Relaxed structures from a DFT study of C on Si's site near the interface of SiO2 on 4H-SiC(1-100)

They can include metastable forms and reference structures, such as a clean host or a free molecule. Learned potentials proposed many of the starting structures, and made any amorphous part.

A periodic cell (C161H8O138Si223, charge +1, net moment 1 μB), relaxed in HSE06:
530
Lattice="12.3112 10.0772 0 -12.3112 10.0772 0 -0.1149 0.7693 25.09" pbc="T T T"
Si -4.683 5.163 0.194
Si 4.531 5.279 0.18
C -4.543 7.069 0.207
C 7.769 7.072 0.207
C -7.7 7.192 0.169
C 1.495 7.185 0.248
C 4.614 7.194 0.154
H -9.268 10.026 0.187
H 3.039 10.034 0.187
Si -4.684 15.244 0.195
Si 4.53 15.356 0.189
Si 1.483 5.295 0.325
Si 1.483 15.371 0.331
C 1.496 17.261 0.252
Si -1.56 5.145 0.367
C -1.565 7.037 0.377
Si -1.558 15.223 0.367
C -1.565 17.115 0.375
Si 3.031 2.786 1.132
C -3.156 4.542 1.143
Si -9.25 7.762 1.143
Si -6.14 7.769 1.065
Si 3.062 7.764 1.132
Si 6.17 7.772 1.058
Si -6.21 12.768 1.149
Si 3.029 12.864 1.138
C -3.156 14.619 1.142
C -6.233 14.654 1.06
C 6.078 14.655 1.064
Si -0.011 2.65 1.17
Si -3.122 2.698 1.24
C -0.006 4.537 1.187
C 3.039 4.679 1.193
Si -3.093 7.756 1.209
Si -0.026 7.761 1.191
Si 9.219 7.758 1.206
C -9.262 9.63 1.211
C -0.071 9.64 1.211
C 3.047 9.633 1.209
C -6.137 9.653 1.176
C -3.113 9.653 1.198
C 6.172 9.656 1.173
C 9.197 9.654 1.195
Si -0.012 12.727 1.176
Si -3.121 12.774 1.242
Si 6.099 12.77 1.151
C -0.007 14.614 1.192
C 3.037 14.757 1.202
Si -0.026 17.838 1.192
C -0.071 19.716 1.208
C 1.534 2.088 2.04
Si -7.712 10.28 2.031
Si 4.597 10.283 2.03
C -7.756 12.179 2.012
C 1.532 12.167 2.047
C 4.554 12.181 2.017
C -1.563 2.082 2.083
Si -10.806 10.272 2.05
Si -4.641 10.267 2.102
Si -1.583 10.264 2.109
Si 1.504 10.273 2.054
Si 7.669 10.269 2.098
Si 10.728 10.265 2.104
C -4.673 12.163 2.08
C -1.564 12.159 2.088
C 7.637 12.164 2.079
Si -6.199 5.219 2.883
Si -3.129 5.214 2.924
Si 6.113 5.218 2.878
C -6.159 7.118 2.865
C 3.055 7.141 2.92
C 6.151 7.118 2.857
Si -3.128 15.29 2.923
C 3.055 17.217 2.934
Si -0.026 5.203 2.955
Si 3.048 5.254 2.952
C -3.101 7.109 2.96
C -0.023 7.103 2.951
Si -0.026 15.28 2.96
Si 3.046 15.33 2.963
C -3.099 17.186 2.957
C -0.022 17.18 2.953
Si -1.566 2.707 3.839
Si 1.517 2.71 3.819
C -4.665 4.596 3.81
C -1.581 4.594 3.823
C 1.514 4.599 3.848
C 4.587 4.601 3.807
Si -4.644 7.737 3.818
Si -1.561 7.735 3.843
Si 7.666 7.737 3.81
Si -7.705 7.753 3.791
Si 1.515 7.75 3.827
Si 4.603 7.755 3.778
C -10.807 9.636 3.829
C -7.712 9.641 3.813
C 1.502 9.639 3.833
C 4.597 9.643 3.811
Si -7.738 12.787 3.8
Si -4.657 12.784 3.836
Si -1.567 12.784 3.845
Si 1.514 12.787 3.828
Si 4.572 12.789 3.805
Si 7.653 12.787 3.834
C -4.665 14.673 3.807
C -1.582 14.671 3.828
C 4.587 14.68 3.816
Si -1.559 17.812 3.839
Si 1.513 17.826 3.835
C -4.638 9.625 3.858
C -1.571 9.624 3.865
C 7.671 9.625 3.853
C 10.74 9.623 3.86
C 1.511 14.677 3.859
Si -0.026 0.188 4.72
C -0.026 2.085 4.714
Si -9.259 10.263 4.701
Si -6.184 10.264 4.711
Si -3.104 10.262 4.741
Si -0.029 10.267 4.731
Si 3.049 10.265 4.703
Si 6.125 10.268 4.706
Si 9.206 10.263 4.73
C -9.265 12.159 4.703
C -6.198 12.157 4.693
C -3.108 12.16 4.726
C -0.029 12.165 4.725
C 3.045 12.161 4.708
C 6.114 12.16 4.695
C 9.203 12.16 4.72
Si -4.653 5.229 5.589
Si -1.574 5.229 5.598
Si 1.505 5.231 5.617
Si 4.586 5.228 5.579
C -7.715 7.125 5.581
C -4.643 7.12 5.597
C -1.565 7.119 5.616
C 1.509 7.125 5.612
C 4.59 7.125 5.563
C 7.668 7.12 5.588
Si -4.654 15.305 5.585
Si -1.576 15.306 5.603
Si 1.501 15.307 5.631
Si 4.587 15.306 5.59
C -1.563 17.196 5.614
C 1.505 17.201 5.626
Si 6.123 7.748 6.447
Si -0.033 2.714 6.481
C -3.107 4.598 6.484
C -0.044 4.601 6.5
C 3.051 4.599 6.495
Si -6.178 7.744 6.476
Si -3.103 7.746 6.493
Si -0.033 7.748 6.506
Si 3.056 7.745 6.48
C -9.263 9.632 6.481
C -6.179 9.631 6.484
C -3.094 9.635 6.511
C -0.032 9.638 6.508
C 3.046 9.634 6.485
C 6.131 9.635 6.479
C 9.216 9.636 6.5
Si -9.268 12.786 6.469
Si -6.188 12.779 6.455
Si -3.104 12.787 6.496
Si -0.039 12.793 6.496
Si 3.04 12.785 6.476
Si 6.123 12.784 6.459
Si 9.209 12.789 6.488
C -6.194 14.667 6.458
C -3.109 14.678 6.489
C -0.051 14.684 6.519
C 3.05 14.676 6.505
C 6.12 14.67 6.47
Si -3.101 17.826 6.478
Si -0.04 17.826 6.515
Si 3.057 17.821 6.487
C -0.026 19.712 6.496
C -7.724 12.155 7.325
C -4.65 12.15 7.348
C 4.587 12.156 7.328
C -1.56 2.095 7.393
C 1.496 2.084 7.357
Si -10.801 10.268 7.369
Si -7.72 10.26 7.351
Si -4.639 10.261 7.369
Si -1.561 10.278 7.406
Si 1.505 10.268 7.379
Si 4.589 10.262 7.352
Si 7.673 10.269 7.356
Si 10.758 10.279 7.374
C -1.565 12.185 7.417
C 1.494 12.163 7.366
C 7.665 12.158 7.351
C -6.168 7.114 8.248
C 6.121 7.112 8.205
Si -6.197 15.295 8.22
Si 6.122 15.299 8.235
Si -3.104 5.229 8.261
Si -0.054 5.229 8.281
Si 3.049 5.226 8.277
C -3.101 7.122 8.271
C -0.042 7.122 8.293
C 3.056 7.121 8.27
Si -3.112 15.311 8.264
Si -0.065 15.318 8.303
Si 3.048 15.302 8.288
C -3.1 17.206 8.259
C -0.062 17.21 8.324
C 3.054 17.196 8.278
Si 1.49 2.705 9.121
C -4.653 4.587 9.098
C 1.485 4.593 9.148
Si -7.69 7.73 9.142
Si 4.617 7.73 9.132
Si 7.658 7.751 9.076
C -7.713 9.613 9.117
C -4.627 9.636 9.145
C 4.599 9.614 9.121
C 7.687 9.629 9.133
Si -7.719 12.782 9.073
Si -4.653 12.771 9.11
Si 1.482 12.782 9.131
Si 4.589 12.781 9.077
Si 7.663 12.776 9.117
C -4.663 14.648 9.075
Si -1.557 2.71 9.18
C -1.589 4.601 9.214
C 4.603 4.595 9.16
Si -4.637 7.749 9.151
Si 1.509 7.748 9.154
Si -1.584 7.754 9.185
C -10.804 9.636 9.152
C -1.555 9.646 9.182
C 1.5 9.636 9.161
C 10.778 9.657 9.152
Si -1.568 12.818 9.209
C 1.479 14.674 9.158
C 4.606 14.669 9.171
Si 1.507 17.83 9.153
Si -1.613 17.869 9.198
C -1.605 14.736 9.259
C -9.26 12.127 9.909
C 3.05 12.127 9.912
Si -9.242 10.231 9.999
Si 3.061 10.23 10.008
Si 9.243 10.244 10.004
Si -6.181 10.26 9.987
Si 6.133 10.258 9.979
C -6.207 12.141 9.951
C 6.108 12.136 9.95
C 9.198 12.125 10.023
C -3.123 12.171 10.032
C -0.012 2.105 10.107
Si -3.094 10.282 10.05
Si -0.025 10.282 10.09
C -0.021 12.192 10.117
Si -0.005 20.364 10.072
Si -4.663 5.231 10.841
C 7.48 7.032 10.753
Si -4.706 15.262 10.814
Si 1.477 5.239 10.914
C -7.651 7.109 10.929
C -4.633 7.13 10.934
C 1.515 7.13 10.934
C 4.661 7.112 10.926
Si 1.464 15.318 10.92
C 1.49 17.211 10.932
Si 4.637 5.215 10.968
Si -1.596 5.261 11.016
C -1.603 7.154 10.992
Si 4.645 15.291 10.979
Si -1.664 15.407 11.086
C -1.756 17.394 11.108
Si -9.273 12.781 11.604
Si 3.033 12.78 11.607
C 3.028 4.59 11.733
Si -6.255 12.736 11.704
Si 6.072 12.74 11.698
C 3.023 14.669 11.74
C -3.189 4.559 11.778
Si 3.107 7.701 11.773
Si -6.137 7.803 11.83
Si -0.035 7.77 11.808
Si 6.194 7.796 11.8
C -9.225 9.569 11.779
C 3.083 9.574 11.794
C 9.302 9.554 11.799
C -6.169 9.676 11.754
C -3.088 9.701 11.838
C 6.163 9.663 11.756
Si -3.116 12.779 11.803
Si 9.216 12.762 11.77
C -6.133 14.603 11.847
C 6.213 14.608 11.848
C -3.235 14.678 11.823
Si 3.107 17.776 11.769
Si -0.012 17.879 11.84
Si -0.005 2.759 11.919
C -0.052 4.651 11.929
Si -3.14 7.823 11.871
C -0.018 9.636 11.887
Si -0.027 12.852 11.928
C -0.078 14.769 11.934
C 0.017 19.727 11.883
C -2.729 18.186 11.996
Si -7.711 10.276 12.643
Si 4.602 10.28 12.646
Si 7.69 10.297 12.623
C -7.804 12.162 12.588
C -4.718 12.2 12.634
C 4.52 12.168 12.586
C 7.627 12.167 12.598
C -1.58 2.078 12.708
C 1.619 2.062 12.654
Si -10.702 10.241 12.685
Si 1.57 10.234 12.691
Si -4.662 10.332 12.666
C 1.609 12.145 12.654
C -1.585 12.18 12.718
Si -1.551 10.302 12.796
Si 10.842 10.304 12.812
O -3.611 4.917 13.136
O -3.122 17.677 13.139
O 3.303 6.925 13.221
O -3.675 15.052 13.161
O 3.266 17.005 13.218
O -0.081 7.109 13.305
O -0.079 17.201 13.322
Si 2.988 5.337 13.437
O 6.599 7.445 13.389
Si 2.983 15.415 13.443
O -5.929 7.501 13.457
O -3.345 7.562 13.498
Si -5.205 14.515 13.514
Si 7.162 14.488 13.507
Si 0.078 5.517 13.616
Si 0.079 15.6 13.626
H -1.666 2.467 13.733
H -1.649 12.562 13.745
O 7.344 12.866 13.846
O 2.121 2.536 13.933
O 2.126 12.611 13.933
O -5.019 12.909 13.87
H -7.677 9.819 14.047
H 4.669 9.816 14.048
O 7.765 9.687 14.133
Si -8.549 12.858 14.123
Si 3.765 12.862 14.122
O 1.564 5.263 14.177
Si 7.85 8.076 14.21
O -10.54 9.73 14.21
O -4.705 9.725 14.178
O 1.744 9.729 14.219
O 1.559 15.336 14.189
O 3.995 4.406 14.31
Si -4.656 8.099 14.328
O 3.995 14.486 14.313
O -1.488 9.844 14.369
O 10.847 9.774 14.356
O -5.701 5.068 14.832
O -0.913 5.105 14.817
O -5.733 15.191 14.84
O -0.923 15.188 14.817
O -8.107 12.177 15.49
O 4.212 12.174 15.485
O 2.809 7.752 15.734
Si -10.463 9.013 15.655
Si 1.771 9.006 15.662
O 2.882 17.838 15.725
O 7.958 7.743 15.774
O -4.654 7.826 15.918
O 0.245 8.528 15.944
Si -1.121 9.413 15.894
O 0.327 18.603 15.949
Si -1.022 19.497 15.896
Si -0.934 4.71 16.386
O -1.247 13.154 16.432
Si -0.945 14.741 16.375
Si -6.203 15.244 16.378
Si 6.139 15.217 16.373
O -1.257 3.127 16.47
O -7.181 6.405 16.482
O 5.106 6.438 16.47
O -2.353 8.674 16.601
O -9.952 10.11 16.737
O 11.626 10.748 16.709
O -2.21 18.768 16.673
Si -8.264 7.531 16.843
Si 3.994 7.538 16.834
O 2.293 10.097 16.752
O -0.784 10.682 16.813
Si -8.087 12.92 16.93
Si 4.217 12.915 16.927
O -6.803 13.871 16.973
O 5.508 13.858 16.978
O 2.991 3.866 17.121
O 0.5 4.952 17.131
O -2.123 5.479 17.137
O -7.624 9.024 17.116
O 4.635 9.032 17.093
O 2.975 13.928 17.111
O 0.478 14.992 17.137
O -2.157 15.488 17.109
O -4.811 5.228 17.178
Si 8.626 8.326 17.205
Si -3.805 8.351 17.235
O -4.856 15.359 17.204
Si -0.567 2.055 17.463
Si -0.591 12.102 17.474
O 0.968 2.456 17.74
Si -8.661 10.149 17.73
Si 3.598 10.148 17.724
O 0.956 12.49 17.723
Si 1.569 3.955 17.856
O 7.835 9.594 17.894
O -8.079 11.649 17.935
O 4.196 11.641 17.928
Si 1.552 13.991 17.852
Si -3.488 5.527 18.003
O -4.53 9.633 17.965
Si -3.5 15.582 17.999
O 3.249 7.112 18.209
O 3.276 17.194 18.209
O -3.656 7.131 18.326
O -3.597 17.197 18.304
O -1.259 2.086 18.909
O -1.266 12.232 18.926
O -3.435 4.356 19.137
O -3.462 14.424 19.141
O -9.09 9.6 19.191
O 3.198 9.594 19.192
O 1.829 4.367 19.39
Si 8.024 10.179 19.449
O 1.817 14.401 19.387
Si -4.304 10.195 19.507
Si -8.968 8.019 19.557
Si 3.328 8.013 19.556
O -2.733 9.786 19.638
O 9.588 9.762 19.618
O 7.895 11.842 19.738
O -4.438 11.854 19.792
O 4.802 7.752 20.147
O -7.501 7.757 20.164
Si -3.773 13.319 20.32
Si 8.551 13.312 20.294
O -0.621 8.168 20.363
O 6.997 9.296 20.399
O 2.076 17.705 20.448
O -0.62 18.235 20.365
Si -1.028 2.15 20.512
O 2.072 7.615 20.459
O -5.309 9.301 20.469
Si -1.036 12.247 20.53
Si -1.646 9.38 20.758
Si -1.646 19.446 20.753
Si 1.203 4.347 20.88
Si 1.208 14.416 20.884
O 0.194 3.088 20.98
Si 6.101 8.068 21.049
O -0.789 10.73 21.045
O 11.524 10.716 21.048
O 0.189 13.171 21.02
O -2.408 2.781 21.061
O 0.389 5.744 21.072
Si 0.608 7.351 21.078
Si -6.207 8.057 21.078
O -2.416 12.875 21.085
O 0.408 15.821 21.062
Si 0.618 17.428 21.075
O 6.927 6.683 21.249
O -5.386 6.666 21.256
O 7.788 14.248 21.424
O -4.536 14.263 21.437
O 2.421 4.14 21.96
O -2.633 8.973 21.962
O 9.67 8.974 21.954
O 2.431 14.22 21.962
Si -4.512 5.634 22.166
Si -4.52 15.727 22.169
O -3.079 6.423 22.357
O -3.081 16.505 22.36
O -6.825 8.346 22.537
O 5.49 8.383 22.506
O 0.631 7.906 22.581
O 0.64 17.977 22.58
Si -2.94 7.885 23.08
O -9.371 8.979 23.139
O 2.939 8.979 23.131
Si -2.941 17.967 23.08
Si 2.738 4.508 23.504
Si 2.74 14.586 23.509
Si -7.833 8.932 23.628
Si 4.479 8.941 23.613
O -4.99 5.456 23.721
Si 1.41 8.798 23.656
O -11.547 10.302 23.703
O 0.767 10.307 23.705
O -5.001 15.549 23.721
Si 1.411 18.872 23.659
O 4.088 5.418 23.764
O -7.335 10.492 23.757
O 4.969 10.502 23.757
O 4.088 15.496 23.773
O 1.456 5.422 23.921
O -4.31 8.234 23.924
O 8.001 8.238 23.924
O -1.814 10.948 23.916
O 10.494 10.948 23.913
O -4.658 10.978 23.883
O 7.649 10.981 23.881
O 1.457 15.497 23.926
H -1.625 5.497 24.048
H -1.62 15.574 24.048
O -1.667 8.109 24.063
O -1.666 18.19 24.06
Si -0.328 1.037 24.581
O 2.857 3.264 24.579
Si -0.326 11.117 24.584
Si -6.133 11.194 24.573
Si 6.175 11.199 24.571
Si -3.237 11.285 24.623
Si 9.072 11.287 24.62
O 2.857 13.343 24.585
O -0.091 2.654 24.784
O -0.091 12.733 24.789
O -6.347 12.801 24.764
O 5.961 12.805 24.765
O -3.226 12.905 24.834
O 9.084 12.906 24.831
